Relaxed structures from a DFT study of HexSH adsorbed on Ru(0001), with a full layer of H in fcc hollows

They can include metastable forms and reference structures, such as a clean host or a free molecule. Learned potentials proposed many of the starting structures, and made any amorphous part.

A slab (C6H30Ru64S), relaxed in r2SCAN+rVV10 with the first 32 atoms held:
101
Lattice="10.788 0 0 -5.394 9.3427 0 0 0 31" pbc="T T F"
Ru 0 1.557 5
Ru 2.697 1.557 5
Ru 5.394 1.557 5
Ru 8.091 1.557 5
Ru -1.349 3.893 5
Ru 1.349 3.893 5
Ru 4.045 3.893 5
Ru 6.743 3.893 5
Ru -2.697 6.229 5
Ru 0 6.229 5
Ru 2.697 6.229 5
Ru 5.394 6.229 5
Ru -4.045 8.564 5
Ru -1.349 8.564 5
Ru 1.349 8.564 5
Ru 4.045 8.564 5
Ru 1.349 0.779 7.126
Ru 4.045 0.779 7.126
Ru 6.743 0.779 7.126
Ru 9.44 0.779 7.126
Ru 0 3.114 7.126
Ru 2.697 3.114 7.126
Ru 5.394 3.114 7.126
Ru 8.091 3.114 7.126
Ru -1.349 5.45 7.126
Ru 1.349 5.45 7.126
Ru 4.045 5.45 7.126
Ru 6.743 5.45 7.126
Ru -2.697 7.786 7.126
Ru 0 7.786 7.126
Ru 2.697 7.786 7.126
Ru 5.394 7.786 7.126
Ru 0.005 1.555 9.233
Ru 2.702 1.554 9.23
Ru 5.4 1.555 9.232
Ru 8.097 1.554 9.231
Ru -1.343 3.89 9.231
Ru 1.352 3.89 9.23
Ru 4.05 3.891 9.232
Ru 6.747 3.89 9.232
Ru -2.692 6.226 9.233
Ru 0.005 6.226 9.234
Ru 2.702 6.226 9.233
Ru 5.4 6.226 9.231
Ru -4.041 8.562 9.229
Ru -1.342 8.56 9.235
Ru 1.352 8.561 9.236
Ru 4.05 8.562 9.232
Ru 1.355 0.775 11.336
Ru 4.054 0.775 11.335
Ru 6.751 0.775 11.338
Ru 9.446 0.775 11.338
Ru 0.006 3.112 11.338
Ru 2.704 3.11 11.332
Ru 5.402 3.111 11.337
Ru 8.098 3.11 11.337
Ru -1.341 5.444 11.337
Ru 1.355 5.448 11.337
Ru 4.054 5.446 11.336
Ru 6.749 5.445 11.338
Ru -2.69 7.781 11.337
Ru 0.009 7.78 11.344
Ru 2.703 7.781 11.339
Ru 5.402 7.782 11.337
H 5.408 0.008 12.364
H -1.337 2.331 12.374
H 1.354 2.331 12.367
H 4.052 2.33 12.363
H 6.75 2.33 12.376
H -2.688 4.664 12.374
H 0.011 4.67 12.376
H 2.709 4.665 12.359
H 5.406 4.665 12.375
H -4.036 7.002 12.375
H -1.364 6.993 12.361
H 1.38 6.988 12.375
H 4.058 7.008 12.369
H -5.381 9.337 12.375
H -2.683 9.339 12.363
H 2.702 9.335 12.376
H 4.703 0.792 14.455
H 1.823 3.978 14.474
H 3.745 5.648 14.526
H -2.483 8.372 14.485
H 2.319 1.521 14.553
H 4.198 3.21 14.589
S -0.502 7.282 15.097
H 2.247 6.309 15.17
C 3.016 5.551 15.336
C -1.81 8.53 15.333
C 4.099 0.616 15.352
C 2.98 1.649 15.42
C 3.516 3.076 15.439
C 2.433 4.145 15.37
H 4.777 0.746 16.205
H 1.75 4.04 16.22
H 0.236 7.638 16.165
H -2.37 8.293 16.239
H 2.359 1.474 16.307
H 4.126 3.227 16.338
H 3.532 5.787 16.27

A slab (C6H30Ru64S), relaxed in r2SCAN+rVV10 with the first 32 atoms held:
101
Lattice="10.788 0 0 -5.394 9.3427 0 0 0 31" pbc="T T F"
Ru 0 1.557 5
Ru 2.697 1.557 5
Ru 5.394 1.557 5
Ru 8.091 1.557 5
Ru -1.349 3.893 5
Ru 1.349 3.893 5
Ru 4.045 3.893 5
Ru 6.743 3.893 5
Ru -2.697 6.229 5
Ru 0 6.229 5
Ru 2.697 6.229 5
Ru 5.394 6.229 5
Ru -4.045 8.564 5
Ru -1.349 8.564 5
Ru 1.349 8.564 5
Ru 4.045 8.564 5
Ru 1.349 0.779 7.126
Ru 4.045 0.779 7.126
Ru 6.743 0.779 7.126
Ru 9.44 0.779 7.126
Ru 0 3.114 7.126
Ru 2.697 3.114 7.126
Ru 5.394 3.114 7.126
Ru 8.091 3.114 7.126
Ru -1.349 5.45 7.126
Ru 1.349 5.45 7.126
Ru 4.045 5.45 7.126
Ru 6.743 5.45 7.126
Ru -2.697 7.786 7.126
Ru 0 7.786 7.126
Ru 2.697 7.786 7.126
Ru 5.394 7.786 7.126
Ru 0.011 1.552 9.248
Ru 5.396 1.556 9.221
Ru 8.098 1.557 9.225
Ru -1.343 3.887 9.228
Ru 1.354 3.887 9.23
Ru 4.049 3.889 9.225
Ru 6.748 3.89 9.236
Ru -2.695 6.229 9.225
Ru 0.004 6.225 9.228
Ru 2.703 6.226 9.23
Ru 5.4 6.226 9.224
Ru -1.345 8.563 9.231
Ru 1.354 8.562 9.229
Ru 4.053 8.563 9.23
Ru 2.695 1.551 9.253
Ru -4.041 8.57 9.251
Ru 4.07 0.774 11.327
Ru 6.748 0.779 11.329
Ru 9.432 0.777 11.332
Ru 0.002 3.124 11.335
Ru 2.711 3.128 11.336
Ru 5.403 3.111 11.33
Ru 8.1 3.109 11.334
Ru -1.346 5.445 11.328
Ru 1.356 5.449 11.331
Ru 4.051 5.446 11.334
Ru 6.749 5.447 11.332
Ru -2.678 7.766 11.33
Ru 0.009 7.781 11.331
Ru 2.702 7.779 11.329
Ru 5.391 7.766 11.335
Ru 1.355 0.776 11.465
H 5.22 9.229 12.347
H -2.565 9.272 12.325
H 8.085 0.011 12.361
H -1.32 2.322 12.382
H 4.038 2.331 12.363
H 6.751 2.334 12.372
H 1.366 2.497 12.352
H -2.691 4.661 12.37
H -0.001 4.676 12.37
H 2.714 4.675 12.378
H 5.408 4.661 12.37
H -4.039 7.028 12.379
H -1.338 6.997 12.372
H 1.352 6.998 12.357
H 4.06 6.989 12.374
H 0.024 9.334 12.368
S 1.217 0.695 14.144
H 3.578 1.129 14.198
H -3.966 8.714 14.273
H 0.067 6.784 14.492
H 2.278 8.038 14.487
H 0.009 9.221 14.815
C 2.772 1.236 14.93
H 2.456 6.364 15.001
H 2.622 2.302 15.107
H -2.149 7.929 15.13
C 2.006 7.322 15.268
C 0.494 7.216 15.405
C -0.166 8.562 15.675
C -1.659 8.452 15.964
C 3.067 0.464 16.212
H 0.244 6.521 16.216
H 2.462 7.664 16.201
H 0.325 9.043 16.531
H 2.144 0.347 16.785
H 3.735 1.079 16.826
H -1.803 7.814 16.841

A slab (C6H30Ru64S), relaxed in r2SCAN+rVV10 with the first 32 atoms held:
101
Lattice="10.788 0 0 -5.394 9.3427 0 0 0 31" pbc="T T F"
Ru 0 1.557 5
Ru 2.697 1.557 5
Ru 5.394 1.557 5
Ru 8.091 1.557 5
Ru -1.349 3.893 5
Ru 1.349 3.893 5
Ru 4.045 3.893 5
Ru 6.743 3.893 5
Ru -2.697 6.229 5
Ru 0 6.229 5
Ru 2.697 6.229 5
Ru 5.394 6.229 5
Ru -4.045 8.564 5
Ru -1.349 8.564 5
Ru 1.349 8.564 5
Ru 4.045 8.564 5
Ru 1.349 0.779 7.126
Ru 4.045 0.779 7.126
Ru 6.743 0.779 7.126
Ru 9.44 0.779 7.126
Ru 0 3.114 7.126
Ru 2.697 3.114 7.126
Ru 5.394 3.114 7.126
Ru 8.091 3.114 7.126
Ru -1.349 5.45 7.126
Ru 1.349 5.45 7.126
Ru 4.045 5.45 7.126
Ru 6.743 5.45 7.126
Ru -2.697 7.786 7.126
Ru 0 7.786 7.126
Ru 2.697 7.786 7.126
Ru 5.394 7.786 7.126
Ru 0.005 1.554 9.23
Ru 2.703 1.555 9.235
Ru 5.398 1.553 9.235
Ru 8.095 1.555 9.235
Ru -1.344 3.889 9.231
Ru 1.353 3.89 9.231
Ru 4.051 3.891 9.232
Ru 6.748 3.89 9.23
Ru -2.692 6.224 9.229
Ru 0.006 6.226 9.23
Ru 2.702 6.225 9.233
Ru 5.399 6.226 9.233
Ru -4.04 8.561 9.232
Ru -1.343 8.563 9.235
Ru 1.354 8.562 9.231
Ru 4.051 8.562 9.23
Ru 1.353 0.774 11.338
Ru 4.056 0.775 11.344
Ru 6.748 0.773 11.34
Ru 9.448 0.774 11.338
Ru 0.009 3.11 11.335
Ru 2.706 3.111 11.338
Ru 5.401 3.11 11.339
Ru 8.099 3.11 11.338
Ru -1.34 5.443 11.334
Ru 1.358 5.445 11.337
Ru 4.053 5.445 11.338
Ru 6.751 5.444 11.337
Ru -2.691 7.782 11.331
Ru 0.011 7.783 11.337
Ru 2.704 7.783 11.336
Ru 5.401 7.782 11.339
H 2.691 0.001 12.353
H -1.34 2.324 12.365
H 1.366 2.326 12.371
H 6.747 2.327 12.373
H 4.057 2.35 12.374
H -2.682 4.678 12.368
H 0.008 4.671 12.368
H 2.704 4.667 12.376
H 5.408 4.665 12.375
H -1.318 6.99 12.351
H 1.359 7 12.375
H 4.057 7.003 12.373
H 6.739 6.996 12.364
H -5.382 9.336 12.38
H 0.016 9.324 12.381
H 2.71 9.34 12.374
H -2.498 7.863 13.994
H 8.315 3.371 14.423
H 0.058 3.241 14.5
H 7.173 5.689 14.633
H -1.163 5.467 14.723
H 1.911 0.718 15.018
C -2.179 8.063 15.023
H -0.704 1.767 15.1
H -1.126 7.781 15.084
S 3.217 0.517 15.273
C -0.575 2.835 15.295
C -1.914 3.558 15.349
C -1.77 5.063 15.545
C -3.114 5.782 15.606
C -3.033 7.262 15.993
H -4.043 7.685 16.008
H -0.03 2.943 16.236
H 8.261 3.144 16.157
H 7.028 5.27 16.328
H -1.205 5.259 16.466
H -2.634 7.369 17.007

A slab (C6H30Ru64S), relaxed in r2SCAN+rVV10 with the first 32 atoms held:
101
Lattice="10.788 0 0 -5.394 9.3427 0 0 0 31" pbc="T T F"
Ru 0 1.557 5
Ru 2.697 1.557 5
Ru 5.394 1.557 5
Ru 8.091 1.557 5
Ru -1.349 3.893 5
Ru 1.349 3.893 5
Ru 4.045 3.893 5
Ru 6.743 3.893 5
Ru -2.697 6.229 5
Ru 0 6.229 5
Ru 2.697 6.229 5
Ru 5.394 6.229 5
Ru -4.045 8.564 5
Ru -1.349 8.564 5
Ru 1.349 8.564 5
Ru 4.045 8.564 5
Ru 1.349 0.779 7.126
Ru 4.045 0.779 7.126
Ru 6.743 0.779 7.126
Ru 9.44 0.779 7.126
Ru 0 3.114 7.126
Ru 2.697 3.114 7.126
Ru 5.394 3.114 7.126
Ru 8.091 3.114 7.126
Ru -1.349 5.45 7.126
Ru 1.349 5.45 7.126
Ru 4.045 5.45 7.126
Ru 6.743 5.45 7.126
Ru -2.697 7.786 7.126
Ru 0 7.786 7.126
Ru 2.697 7.786 7.126
Ru 5.394 7.786 7.126
Ru 0.01 1.552 9.247
Ru 5.395 1.556 9.222
Ru 8.097 1.557 9.223
Ru -1.344 3.887 9.225
Ru 1.353 3.888 9.232
Ru 4.05 3.889 9.223
Ru 6.747 3.891 9.235
Ru -2.695 6.229 9.228
Ru 0.005 6.226 9.229
Ru 2.703 6.225 9.229
Ru 5.399 6.226 9.224
Ru -1.346 8.563 9.233
Ru 1.354 8.562 9.228
Ru 4.053 8.562 9.23
Ru 2.694 1.55 9.252
Ru -4.04 8.569 9.252
Ru 4.067 0.773 11.333
Ru 6.745 0.779 11.324
Ru 9.431 0.776 11.328
Ru -0.002 3.127 11.333
Ru 2.713 3.128 11.331
Ru 5.402 3.114 11.33
Ru 8.099 3.11 11.332
Ru -1.346 5.446 11.329
Ru 1.356 5.45 11.334
Ru 4.05 5.445 11.334
Ru 6.748 5.449 11.333
Ru -2.681 7.769 11.332
Ru 0.009 7.779 11.334
Ru 2.699 7.778 11.332
Ru 5.394 7.765 11.335
Ru 1.351 0.775 11.466
H 1.359 2.479 12.332
H 5.215 9.227 12.343
H -2.544 9.272 12.346
H -1.326 2.32 12.382
H 4.046 2.321 12.362
H 6.751 2.341 12.365
H 0.002 4.671 12.372
H 2.713 4.673 12.376
H 5.406 4.66 12.371
H 8.095 4.66 12.37
H -4.04 7.029 12.381
H -1.331 6.992 12.374
H 1.358 7.003 12.374
H 4.054 6.99 12.373
H 0.018 9.342 12.368
H 2.693 9.34 12.353
S 1.25 0.634 14.136
H 3.036 2.193 14.233
H 0.042 1.188 14.352
H 7.744 1.27 14.471
H 0.722 8.661 14.645
H 5.167 1.565 14.737
C 2.249 1.941 14.947
H 1.611 2.818 15.054
H 3.101 9.147 15.105
C 7.742 0.57 15.311
H -1.779 8.996 15.37
C 0.967 9.298 15.503
C 5.271 1.006 15.676
C 3.931 0.412 16.099
H 8.05 1.121 16.204
C 2.825 1.454 16.269
H 5.587 1.736 16.432
H 0.978 8.639 16.38
H 3.227 2.325 16.799
H 2.016 1.058 16.89
H -1.326 9.221 17.044

A slab (C6H30Ru64S), relaxed in rev-vdW-DF2 with the first 32 atoms held:
101
Lattice="10.8452 0 0 -5.4226 9.3922 0 0 0 31.1643" pbc="T T F"
Ru 0 1.565 5.027
Ru 2.711 1.565 5.027
Ru 5.423 1.565 5.027
Ru 8.134 1.565 5.027
Ru -1.356 3.914 5.027
Ru 1.356 3.914 5.027
Ru 4.066 3.914 5.027
Ru 6.779 3.914 5.027
Ru -2.711 6.262 5.027
Ru 0 6.262 5.027
Ru 2.711 6.262 5.027
Ru 5.423 6.262 5.027
Ru -4.066 8.609 5.027
Ru -1.356 8.609 5.027
Ru 1.356 8.609 5.027
Ru 4.066 8.609 5.027
Ru 1.356 0.783 7.164
Ru 4.066 0.783 7.164
Ru 6.779 0.783 7.164
Ru 9.49 0.783 7.164
Ru 0 3.131 7.164
Ru 2.711 3.131 7.164
Ru 5.423 3.131 7.164
Ru 8.134 3.131 7.164
Ru -1.356 5.479 7.164
Ru 1.356 5.479 7.164
Ru 4.066 5.479 7.164
Ru 6.779 5.479 7.164
Ru -2.711 7.827 7.164
Ru 0 7.827 7.164
Ru 2.711 7.827 7.164
Ru 5.423 7.827 7.164
Ru 0.005 1.563 9.282
Ru 2.716 1.562 9.279
Ru 5.428 1.563 9.28
Ru 8.14 1.562 9.28
Ru -1.35 3.91 9.28
Ru 1.36 3.91 9.279
Ru 4.072 3.911 9.28
Ru 6.783 3.91 9.281
Ru -2.707 6.259 9.281
Ru 0.005 6.259 9.282
Ru 2.716 6.259 9.281
Ru 5.428 6.259 9.28
Ru -4.062 8.607 9.278
Ru -1.349 8.606 9.282
Ru 1.36 8.606 9.283
Ru 4.072 8.607 9.281
Ru 1.362 0.779 11.395
Ru 4.075 0.779 11.393
Ru 6.786 0.779 11.396
Ru 9.496 0.779 11.397
Ru 0.006 3.128 11.397
Ru 2.717 3.126 11.391
Ru 5.43 3.127 11.396
Ru 8.14 3.127 11.397
Ru -1.349 5.473 11.395
Ru 1.362 5.476 11.395
Ru 4.075 5.475 11.394
Ru 6.785 5.474 11.397
Ru -2.705 7.822 11.396
Ru 0.009 7.822 11.402
Ru 2.717 7.822 11.397
Ru 5.429 7.823 11.396
H 5.434 0.006 12.435
H -1.345 2.344 12.442
H 1.363 2.342 12.438
H 4.073 2.343 12.434
H 6.786 2.342 12.443
H -2.703 4.69 12.442
H 0.011 4.695 12.444
H 2.72 4.691 12.431
H 5.433 4.69 12.442
H -4.058 7.04 12.443
H -1.367 7.031 12.43
H 1.383 7.027 12.443
H 4.077 7.042 12.439
H -5.411 9.387 12.443
H -2.698 9.388 12.434
H 2.716 9.385 12.444
H 4.852 0.652 14.586
H 2.012 3.918 14.625
H -2.429 8.33 14.573
H 2.466 1.44 14.672
H 4.386 3.099 14.715
H 3.936 5.588 14.676
S -0.474 7.166 15.186
H 2.459 6.241 15.41
C -1.752 8.457 15.434
C 4.227 0.482 15.48
C 3.133 1.549 15.548
C 2.634 4.061 15.527
C 3.233 5.466 15.517
C 3.701 2.968 15.575
H 0.275 7.492 16.269
H -2.329 8.219 16.34
H 4.901 0.582 16.35
H 2.5 1.385 16.439
H 1.949 3.949 16.386
H 3.792 5.667 16.445
H 4.325 3.099 16.479

A slab (C6H30Ru64S), relaxed in vdW-DF2 with the first 32 atoms held:
101
Lattice="11.1785 0 0 -5.5893 9.6809 0 0 0 32.1222" pbc="T T F"
Ru 0 1.613 5.181
Ru 2.795 1.613 5.181
Ru 5.589 1.613 5.181
Ru 8.384 1.613 5.181
Ru -1.398 4.034 5.181
Ru 1.398 4.034 5.181
Ru 4.191 4.034 5.181
Ru 6.987 4.034 5.181
Ru -2.795 6.455 5.181
Ru 0 6.455 5.181
Ru 2.795 6.455 5.181
Ru 5.589 6.455 5.181
Ru -4.191 8.874 5.181
Ru -1.398 8.874 5.181
Ru 1.398 8.874 5.181
Ru 4.191 8.874 5.181
Ru 1.398 0.807 7.384
Ru 4.191 0.807 7.384
Ru 6.987 0.807 7.384
Ru 9.782 0.807 7.384
Ru 0 3.227 7.384
Ru 2.795 3.227 7.384
Ru 5.589 3.227 7.384
Ru 8.384 3.227 7.384
Ru -1.398 5.647 7.384
Ru 1.398 5.647 7.384
Ru 4.191 5.647 7.384
Ru 6.987 5.647 7.384
Ru -2.795 8.068 7.384
Ru 0 8.068 7.384
Ru 2.795 8.068 7.384
Ru 5.589 8.068 7.384
Ru 0.006 1.611 9.568
Ru 2.8 1.61 9.563
Ru 5.596 1.611 9.565
Ru 8.39 1.61 9.566
Ru -1.391 4.03 9.566
Ru 1.402 4.031 9.564
Ru 4.198 4.031 9.565
Ru 6.992 4.031 9.566
Ru -2.789 6.451 9.566
Ru 0.005 6.451 9.566
Ru 2.8 6.452 9.566
Ru 5.595 6.451 9.566
Ru -4.187 8.871 9.564
Ru -1.391 8.87 9.567
Ru 1.403 8.871 9.568
Ru 4.198 8.872 9.566
Ru 1.404 0.804 11.747
Ru 4.199 0.804 11.742
Ru 6.994 0.803 11.747
Ru 9.787 0.803 11.748
Ru 0.007 3.225 11.748
Ru 2.8 3.223 11.741
Ru 5.597 3.224 11.746
Ru 8.39 3.223 11.748
Ru -1.39 5.642 11.747
Ru 1.403 5.645 11.745
Ru 4.199 5.644 11.745
Ru 6.993 5.643 11.748
Ru -2.788 8.063 11.747
Ru 0.009 8.063 11.749
Ru 2.8 8.063 11.748
Ru 5.596 8.064 11.748
H 5.596 0.007 12.762
H -1.39 2.418 12.77
H 1.403 2.415 12.767
H 4.197 2.418 12.762
H 6.992 2.417 12.772
H -2.789 4.837 12.77
H 0.008 4.839 12.773
H 2.8 4.837 12.759
H 5.596 4.835 12.771
H 1.416 7.249 12.768
H -4.184 7.258 12.772
H -1.404 7.252 12.762
H 4.199 7.259 12.77
H -5.581 9.678 12.771
H -2.785 9.676 12.766
H 2.798 9.676 12.772
H 5.072 0.594 15.1
H 2.126 3.818 15.084
H -2.328 8.51 15.086
H 2.662 1.331 15.163
H 4.518 3.064 15.194
H 3.965 5.58 15.163
S -0.355 7.361 15.736
H 2.46 6.152 15.885
C -1.674 8.661 15.948
C 4.45 0.42 15.984
C 3.316 1.469 16.033
C 3.843 2.919 16.048
C 2.725 3.98 15.988
C 3.267 5.422 15.991
H 2.043 3.841 16.835
H -2.249 8.425 16.845
H 5.103 0.543 16.855
H 2.692 1.298 16.919
H 4.449 3.076 16.949
H 3.801 5.639 16.921
H 0.324 7.647 16.869
